Relaxed surfaces of RhPd2Te2Sb (Pnma)

Miller indices refer to the conventional cell with roughly a = 5.6 Å, b = 4.0 Å, c = 21.7 Å. A slab's termination, or an adsorbate's site, needn't be the most stable one. Unless it was free, the lattice is the bulk crystal's, which may come from another functional.

A (001) slab (8 Pd, 4 Rh, 4 Sb and 8 Te atoms), relaxed in PBEsol with the first 13 atoms held:
24
Lattice="4.0389 0 0 0 5.5528 0 0 0 34.7091" pbc="T T F"
Rh 1.01 2.683 11.907
Pd 1.01 5.483 12.436
Sb 3.029 3.883 13.148
Sb 1.01 1.669 14.446
Pd 3.029 0.069 15.158
Rh 3.029 2.87 15.687
Te 1.01 4.373 16.637
Te 3.029 1.743 18.073
Pd 1.01 0.17 18.965
Pd 1.01 2.947 19.532
Te 3.029 4.519 20.425
Te 1.01 1.597 21.861
Rh 3.029 0.093 22.81
Te 1.01 1.054 7.264
Pd 3.029 2.539 8.308
Pd 3.029 5.344 8.645
Te 1.01 3.823 9.509
Te 3.029 1.18 10.99
Pd 3.029 2.875 23.218
Sb 1.01 4.439 24.032
Sb 3.029 1.263 25.349
Pd 1.01 2.78 26.198
Rh 1.01 5.526 26.375
Te 3.029 4.153 27.476

A (019) slab (40 Pd, 20 Rh, 20 Sb and 40 Te atoms), relaxed in PBEsol with the first 66 atoms held:
120
Lattice="5.5528 0 0 0 42.3888 0 0 0 27.1116" pbc="T T F"
Te 3.956 2.326 11.226
Te 4.373 23.521 11.226
Rh 2.683 14.161 11.325
Rh 0.093 35.355 11.325
Te 1.034 4.797 11.418
Te 3.81 9.47 11.357
Sb 3.883 16.531 11.351
Sb 1.669 18.931 11.425
Te 1.743 25.991 11.418
Te 4.519 30.665 11.357
Sb 4.446 37.725 11.351
Sb 1.107 40.125 11.425
Rh 5.46 0.106 11.45
Te 1.18 11.941 11.55
Rh 2.87 21.301 11.45
Te 1.597 33.135 11.55
Pd 5.383 7.28 11.631
Pd 2.947 28.474 11.631
Pd 5.483 14.433 11.779
Pd 2.846 35.628 11.779
Pd 0.069 17.565 13.074
Pd 2.707 38.759 13.074
Pd 2.606 3.524 13.222
Pd 0.17 24.719 13.222
Te 4.373 20.057 13.303
Te 3.956 41.252 13.303
Te 3.81 6.007 13.435
Rh 2.683 10.697 13.403
Sb 3.883 13.068 13.428
Te 4.519 27.201 13.435
Rh 0.093 31.892 13.403
Sb 4.446 34.262 13.428
Te 1.034 1.333 13.496
Sb 1.669 15.467 13.503
Rh 2.87 17.837 13.528
Te 1.743 22.528 13.496
Sb 1.107 36.661 13.503
Rh 5.46 39.032 13.528
Te 1.18 8.477 13.628
Te 1.597 29.672 13.628
Pd 5.383 3.816 13.709
Pd 2.947 25.01 13.709
Pd 5.483 10.97 13.857
Pd 2.846 32.164 13.857
Pd 0.069 14.101 15.152
Pd 2.707 35.296 15.152
Pd 2.606 0.061 15.3
Pd 0.17 21.255 15.3
Te 4.373 16.594 15.381
Te 3.956 37.788 15.381
Te 3.81 2.543 15.513
Rh 2.683 7.234 15.481
Sb 3.883 9.604 15.506
Te 4.519 23.738 15.513
Rh 0.093 28.428 15.481
Sb 4.446 30.798 15.506
Sb 1.669 12.003 15.58
Rh 2.87 14.374 15.605
Te 1.743 19.064 15.573
Sb 1.107 33.198 15.58
Rh 5.46 35.568 15.605
Te 1.034 40.259 15.573
Te 1.18 5.014 15.705
Te 1.597 26.208 15.705
Pd 5.383 0.352 15.786
Pd 2.947 21.547 15.786
Sb 4.444 2.217 7.285
Te 1.615 40.161 7.44
Rh 5.544 42.22 7.534
Pd 2.784 0.194 7.729
Pd 2.639 3.253 9.026
Te 3.808 5.656 9.109
Te 3.793 12.879 9.28
Sb 1.034 1.243 9.366
Te 1.003 8.385 9.354
Te 1.157 15.487 9.415
Sb 3.897 19.981 9.375
Rh 0.092 38.971 9.357
Sb 4.256 41.171 9.41
Rh 5.359 3.586 9.453
Pd 2.454 10.626 9.466
Rh 2.676 17.645 9.481
Te 1.473 36.616 9.475
Pd 2.824 38.967 9.647
Pd 5.284 10.761 9.672
Pd 5.471 17.879 9.76
Pd 2.605 7.019 11.124
Pd 0.071 21.049 11.171
Pd 2.634 42.314 11.156
Pd 0.277 28.385 11.57
Pd 2.898 28.586 15.684
Pd 5.418 7.426 15.789
Pd 2.716 31.874 17.183
Pd 0.027 10.689 17.296
Pd 0.21 17.869 17.348
Pd 2.514 38.984 17.262
Rh 5.483 32.046 17.448
Rh 2.584 3.751 17.47
Sb 1.536 8.545 17.527
Te 4.278 13.091 17.482
Te 1.705 15.716 17.521
Sb 1.218 29.719 17.522
Te 3.984 34.219 17.529
Pd 5.237 39.093 17.459
Sb 3.823 6.088 17.571
Pd 3.038 17.998 17.629
Te 4.509 20.319 17.574
Te 1.045 36.84 17.629
Te 3.796 41.349 17.573
Rh 2.829 10.835 17.706
Te 1.074 1.649 17.805
Pd 5.406 4.042 17.863
Pd 0.011 7.172 19.193
Pd 0.233 14.381 19.23
Rh 2.776 7.479 19.421
Pd 3.045 14.525 19.443
Te 4.524 16.746 19.549
Sb 1.627 5.11 19.622
Te 4.362 9.552 19.593
Te 1.72 12.263 19.691
